Relaxed structures: Fm-3m Al(110) on P63/m Si3N4(10-10)

8 cells of Al(110) on 4 of Si3N4(10-10), with [001] along [1-213]; the film is strained by +2.2% and −3.6% in the plane and +0.6% along its normal. The learned potential PET-MAD placed the film on the substrate, for up to three pairs of terminations. DFT then relaxed up to 6 Å on each side of the interface, with the rest of the substrate held and the rest of the film rigid, and the same atoms of each slab alone.

The interface (Al72N96Si72), relaxed in r2SCAN+rVV10:
240
Lattice="2.9027 7.5971 0 -8.7082 7.5971 0 0 0 44.8" pbc="T T F"
N -3.626 3.792 6.75
N -0.723 3.792 6.75
N -6.529 11.389 6.75
N -3.626 11.389 6.75
N -6.533 6.566 6.868
N -3.63 6.566 6.868
N -0.727 6.566 6.868
N 2.176 6.566 6.868
Si -7.984 7.366 6.93
Si -5.082 7.366 6.93
Si -2.179 7.366 6.93
Si 0.724 7.366 6.93
N -7.983 8.987 7.052
N -5.08 8.987 7.052
N -2.178 8.987 7.052
N 0.725 8.987 7.052
Si -0.726 2.332 7.456
Si -6.531 9.929 7.456
Si -3.629 9.929 7.456
Si -0.726 9.929 7.456
Si -3.628 5.009 7.824
Si -0.725 5.009 7.824
Si -6.53 12.606 7.824
Si -3.628 12.606 7.824
N -5.079 5.274 8.779
N -2.177 5.274 8.779
N 0.726 5.274 8.779
N -5.079 12.871 8.779
N -0.725 2.349 9.213
N -6.531 9.946 9.213
N -3.628 9.946 9.213
N -0.725 9.946 9.213
Si -2.177 2.409 10.155
Si 0.726 2.409 10.155
Si -5.079 10.006 10.155
Si -2.177 10.006 10.155
Si -5.081 5.399 10.516
Si -2.179 5.399 10.516
Si 0.724 5.399 10.516
Si -5.081 12.996 10.516
N -6.533 6.233 10.958
N -3.63 6.233 10.958
N -0.728 6.233 10.958
N 2.175 6.233 10.958
N -2.177 3.803 11.18
N 0.725 3.803 11.18
N -7.983 8.612 11.174
N -5.08 8.612 11.174
N -2.177 8.612 11.174
N 0.725 8.612 11.174
N -5.08 11.4 11.18
N -2.177 11.4 11.18
Si -6.531 7.812 11.667
Si -3.628 7.812 11.667
Si -0.726 7.812 11.667
Si 2.177 7.812 11.667
Si -2.177 3.583 12.902
Si 0.726 3.583 12.902
Si -5.08 11.18 12.902
Si -2.177 11.18 12.902
N -0.726 2.776 13.402
N -6.531 7.597 13.381
N -3.628 7.597 13.381
N -0.726 7.597 13.381
N 2.177 7.597 13.381
N -6.531 10.373 13.402
N -3.628 10.373 13.402
N -0.726 10.373 13.402
N -5.08 5.169 13.603
N -2.177 5.169 13.603
N 0.726 5.169 13.603
N -5.08 12.766 13.603
Si -6.531 6.005 14.052
Si -3.628 6.005 14.052
Si -0.726 6.005 14.052
Si 2.177 6.005 14.052
Si -0.726 1.377 14.425
Si -6.531 8.974 14.425
Si -3.628 8.974 14.425
Si -0.726 8.974 14.425
N -7.983 9.003 15.373
N -5.08 9.003 15.373
N -2.177 9.003 15.373
N 0.726 9.003 15.373
N -6.531 6.191 15.775
N -3.628 6.191 15.775
N -0.726 6.191 15.775
N 2.177 6.191 15.775
Si -5.08 6.22 16.724
Si -2.177 6.22 16.724
Si 0.726 6.22 16.724
Si -5.08 13.817 16.724
Si -7.983 9.189 17.096
Si -5.08 9.189 17.096
Si -2.177 9.189 17.096
Si 0.726 9.189 17.096
N -0.726 2.428 17.546
N -6.531 10.025 17.546
N -3.628 10.025 17.546
N -0.726 10.025 17.546
N -5.08 4.821 17.747
N -2.177 4.821 17.747
N 0.726 4.821 17.747
N -5.08 12.418 17.747
N -7.983 7.597 17.767
N -5.08 7.597 17.767
N -2.177 7.597 17.767
N 0.726 7.597 17.767
Si -3.628 4.014 18.246
Si -0.726 4.014 18.246
Si -6.531 11.611 18.246
Si -3.628 11.611 18.246
Si -7.983 7.382 19.482
Si -5.08 7.382 19.482
Si -2.177 7.382 19.482
Si 0.726 7.382 19.482
N -3.628 3.794 19.96
N -0.727 3.793 19.96
N -6.53 6.573 19.974
N -3.628 6.573 19.977
N -0.727 6.574 19.975
N 2.177 6.573 19.972
N -6.532 11.388 19.961
N -3.627 11.39 19.961
N -7.982 8.963 20.198
N -5.081 8.963 20.197
N -2.179 8.964 20.196
N 0.727 8.963 20.197
Si -0.724 2.205 20.645
Si -3.631 9.802 20.647
Si -0.726 9.803 20.641
Si -6.531 9.801 20.65
Si -3.628 5.174 20.995
Si -0.73 5.174 20.991
Si -6.531 12.772 20.986
Si -3.625 12.772 20.991
N -5.078 5.207 21.943
N -2.178 5.202 21.946
N 0.725 5.212 21.93
N -5.08 12.812 21.93
N -0.72 2.4 22.372
N -6.533 9.992 22.379
N -3.636 9.992 22.374
N -0.726 9.997 22.366
Si -2.175 2.353 23.311
Si 0.727 2.352 23.331
Si -5.084 9.943 23.334
Si -2.179 9.951 23.314
Si 0.719 5.354 23.642
Si -5.073 12.951 23.642
Si -5.071 5.357 23.663
Si -2.184 5.35 23.666
N -6.529 6.126 24.167
N -3.625 6.145 24.171
N -0.727 6.13 24.161
N 2.176 6.115 24.163
N -7.982 8.524 24.291
N -5.083 8.526 24.305
N -2.174 8.529 24.271
N 0.73 8.52 24.261
N -2.181 3.733 24.408
N 0.715 3.761 24.4
N -2.17 11.337 24.402
N -5.084 11.356 24.395
Si 2.174 7.743 24.899
Si -0.725 7.757 24.892
Si -6.535 7.742 24.958
Si -3.62 7.764 24.951
Al -3.636 11.431 25.738
Al -3.62 3.727 25.795
Al -0.742 3.797 25.787
Al -6.568 11.49 25.761
Al 2.161 7.471 27.335
Al -0.764 7.582 27.335
Al -4.916 5.345 27.468
Al -6.596 7.508 27.458
Al -3.64 7.719 27.459
Al -5.372 9.912 27.483
Al 0.449 2.283 27.625
Al -2.079 5.265 27.616
Al -4.973 12.609 27.806
Al 0.795 5.141 27.937
Al -2.458 10.28 27.884
Al -2.46 2.405 27.98
Al -0.829 3.784 29.69
Al -3.487 4.664 29.745
Al 0.649 7.603 29.675
Al -1.908 8.406 29.695
Al -6.876 10.513 29.746
Al -5.528 14.372 29.747
Al -5.982 5.747 29.795
Al -4.382 9.425 29.814
Al 1.159 5.255 31.045
Al -1.391 6.14 31.136
Al -3.908 7.089 31.146
Al 0.087 9.933 31.059
Al -2.478 10.862 31.136
Al -4.984 11.912 31.149
Al -0.255 1.458 31.152
Al -6.448 8.089 31.155
Al -0.831 3.795 32.597
Al -3.371 4.745 32.597
Al -5.911 5.695 32.597
Al 0.62 7.594 32.597
Al -1.92 8.544 32.597
Al -4.46 9.493 32.597
Al -6.999 10.443 32.597
Al -5.548 14.241 32.597
Al -0.286 1.421 34.047
Al 1.166 5.219 34.047
Al -1.374 6.169 34.047
Al -3.914 7.118 34.047
Al -6.454 8.068 34.047
Al 0.077 9.967 34.047
Al -2.463 10.917 34.047
Al -5.003 11.867 34.047
Al -0.828 3.796 35.414
Al -3.368 4.745 35.414
Al -5.908 5.695 35.414
Al 0.623 7.594 35.414
Al -1.917 8.544 35.414
Al -4.456 9.493 35.414
Al -6.996 10.443 35.414
Al -5.545 14.242 35.414
Al -0.284 1.422 36.892
Al 1.167 5.22 36.892
Al -1.373 6.17 36.892
Al -3.913 7.119 36.892
Al -6.453 8.069 36.892
Al 0.078 9.968 36.892
Al -2.461 10.918 36.892
Al -5.001 11.868 36.892
Al -0.829 3.798 38.219
Al -3.369 4.748 38.219
Al -5.908 5.698 38.219
Al 0.623 7.597 38.219
Al -1.917 8.546 38.219
Al -4.457 9.496 38.219
Al -6.997 10.446 38.219
Al -5.545 14.244 38.219

The strained slab of Fm-3m Al(110) alone (Al72), relaxed in r2SCAN+rVV10:
72
Lattice="2.9027 7.5971 0 -8.7082 7.5971 0 0 0 25.6" pbc="T T F"
Al -0.828 3.861 7.188
Al -3.367 4.811 7.188
Al -5.906 5.759 7.188
Al 0.624 7.657 7.186
Al -1.916 8.607 7.188
Al -4.454 9.558 7.188
Al -6.995 10.509 7.188
Al -5.544 14.305 7.187
Al -0.282 1.487 8.514
Al 1.17 5.285 8.514
Al -1.37 6.235 8.514
Al -3.91 7.184 8.514
Al -6.449 8.134 8.514
Al 0.081 10.034 8.513
Al -2.459 10.983 8.513
Al -4.998 11.932 8.514
Al -0.826 3.861 9.983
Al -3.367 4.811 9.983
Al -5.906 5.761 9.983
Al 0.625 7.66 9.983
Al -1.915 8.61 9.983
Al -4.455 9.559 9.983
Al -6.995 10.509 9.983
Al -5.544 14.308 9.984
Al -0.284 1.488 11.361
Al 1.168 5.287 11.361
Al -1.372 6.237 11.361
Al -3.912 7.186 11.361
Al -6.451 8.135 11.361
Al 0.079 10.035 11.361
Al -2.46 10.985 11.361
Al -5 11.933 11.361
Al -0.83 3.863 12.792
Al -3.37 4.812 12.792
Al -5.91 5.762 12.792
Al 0.622 7.661 12.792
Al -1.918 8.611 12.792
Al -4.458 9.561 12.792
Al -6.998 10.51 12.792
Al -5.547 14.309 12.792
Al -0.284 1.488 14.241
Al 1.167 5.287 14.241
Al -1.373 6.236 14.241
Al -3.913 7.186 14.241
Al -6.453 8.135 14.241
Al 0.079 10.035 14.241
Al -2.461 10.984 14.241
Al -5.001 11.934 14.241
Al -0.827 3.863 15.608
Al -3.367 4.813 15.608
Al -5.907 5.762 15.608
Al 0.625 7.662 15.608
Al -1.915 8.611 15.608
Al -4.455 9.561 15.608
Al -6.995 10.51 15.608
Al -5.544 14.309 15.608
Al -0.283 1.489 17.087
Al 1.168 5.287 17.087
Al -1.372 6.237 17.087
Al -3.912 7.187 17.087
Al -6.452 8.136 17.087
Al 0.08 10.036 17.087
Al -2.46 10.985 17.087
Al -5 11.935 17.087
Al -0.827 3.866 18.413
Al -3.367 4.815 18.413
Al -5.907 5.765 18.413
Al 0.624 7.664 18.413
Al -1.916 8.614 18.413
Al -4.456 9.563 18.413
Al -6.996 10.513 18.413
Al -5.544 14.312 18.413
